Relaxed point defects in HfTi4N6 (Cmcm)

Each is one defect in a periodic cell, named by the atoms that it adds and removes. Nearby atoms may have rearranged, and its site needn't be the most stable one. Unless it was free, the lattice is the bulk crystal's, which may come from another functional.

H in place of one N atom (HHf10N59Ti40), relaxed in r2SCAN:
110
Lattice="-7.4059 -4.9146 0 7.4059 -4.9146 0 0 0 15.1678" pbc="T T T"
N -4.442 -4.911 0.002
N -1.478 -4.913 0.005
N 1.483 -4.913 0.005
N 4.446 -4.91 0.002
Ti -1.478 -8.501 0.684
Ti 1.482 -8.5 0.684
Ti -2.944 -3.572 0.697
Ti 0.002 -3.593 0.697
Ti 2.949 -3.572 0.697
N -2.974 -7.178 1.297
N 0.002 -7.179 1.288
N 2.978 -7.178 1.297
N -1.468 -2.266 1.317
N 1.473 -2.266 1.316
Ti 0.002 -0.898 1.796
Ti -4.453 -5.917 2.036
Ti -1.48 -5.931 2.024
Ti 1.485 -5.932 2.024
Ti 4.458 -5.917 2.036
N -5.923 -4.512 2.485
N -2.962 -4.522 2.491
N 0.002 -4.505 2.488
N 2.966 -4.522 2.491
N 5.927 -4.512 2.485
Hf 0.002 -8.378 3.793
N -4.49 -6.805 3.793
N -1.479 -6.791 3.793
N 1.483 -6.791 3.793
N 4.494 -6.805 3.792
Hf -1.513 -3.51 3.794
Hf 1.518 -3.509 3.794
Hf -4.445 -3.436 3.792
Hf 4.449 -3.436 3.792
H 0.002 -1.979 3.794
N -5.923 -4.512 5.1
N -2.963 -4.522 5.095
N 0.002 -4.505 5.098
N 2.967 -4.522 5.095
N 5.927 -4.512 5.1
Ti -4.453 -5.918 5.548
Ti 4.457 -5.918 5.548
Ti -1.48 -5.932 5.561
Ti 1.485 -5.932 5.561
Ti 0.002 -0.899 5.79
N -2.974 -7.178 6.289
N 0.002 -7.18 6.297
N 2.978 -7.178 6.289
N -1.469 -2.267 6.268
N 1.473 -2.267 6.269
Ti -1.477 -8.501 6.901
Ti 1.482 -8.501 6.901
Ti -2.944 -3.572 6.889
Ti 0.002 -3.593 6.889
Ti 2.949 -3.572 6.889
N 0.003 -9.807 7.613
N -4.442 -4.911 7.584
N -1.478 -4.913 7.581
N 1.483 -4.913 7.581
N 4.446 -4.911 7.583
Ti -2.954 -6.236 8.279
Ti 0.002 -6.233 8.284
Ti 2.959 -6.235 8.278
Ti -1.474 -1.33 8.265
Ti 1.479 -1.33 8.265
N -1.488 -7.549 8.884
N 1.493 -7.549 8.883
N -2.967 -2.653 8.871
N 2.971 -2.653 8.871
N 0.002 -2.641 8.884
Ti 0.002 -8.847 9.576
Ti -4.443 -3.903 9.616
Ti -1.481 -3.899 9.618
Ti 1.486 -3.899 9.618
Ti 4.448 -3.903 9.616
N -5.912 -5.317 10.068
N -2.963 -5.314 10.06
N 0.002 -5.314 10.062
N 2.968 -5.314 10.06
N 5.917 -5.317 10.068
N 0.002 -7.956 11.377
Hf -4.442 -6.372 11.377
Hf -1.473 -6.399 11.377
Hf 1.478 -6.399 11.376
Hf 4.446 -6.372 11.377
N -4.439 -3.042 11.377
N -1.481 -3.037 11.377
N 1.485 -3.037 11.376
N 4.443 -3.042 11.377
Hf 0.002 -1.454 11.377
N -5.912 -5.317 12.685
N -2.963 -5.314 12.694
N 0.002 -5.314 12.692
N 2.968 -5.314 12.694
N 5.917 -5.317 12.685
Ti -4.443 -3.903 13.138
Ti -1.481 -3.899 13.136
Ti 1.486 -3.9 13.136
Ti 4.448 -3.903 13.138
Ti 0.002 -8.847 13.176
N -1.488 -7.549 13.87
N 1.493 -7.549 13.87
N -2.966 -2.653 13.882
N 2.971 -2.653 13.882
N 0.002 -2.641 13.869
Ti -2.954 -6.236 14.475
Ti 0.002 -6.233 14.47
Ti 2.959 -6.235 14.475
Ti -1.474 -1.331 14.488
Ti 1.479 -1.33 14.488
N 0.003 -9.807 15.14
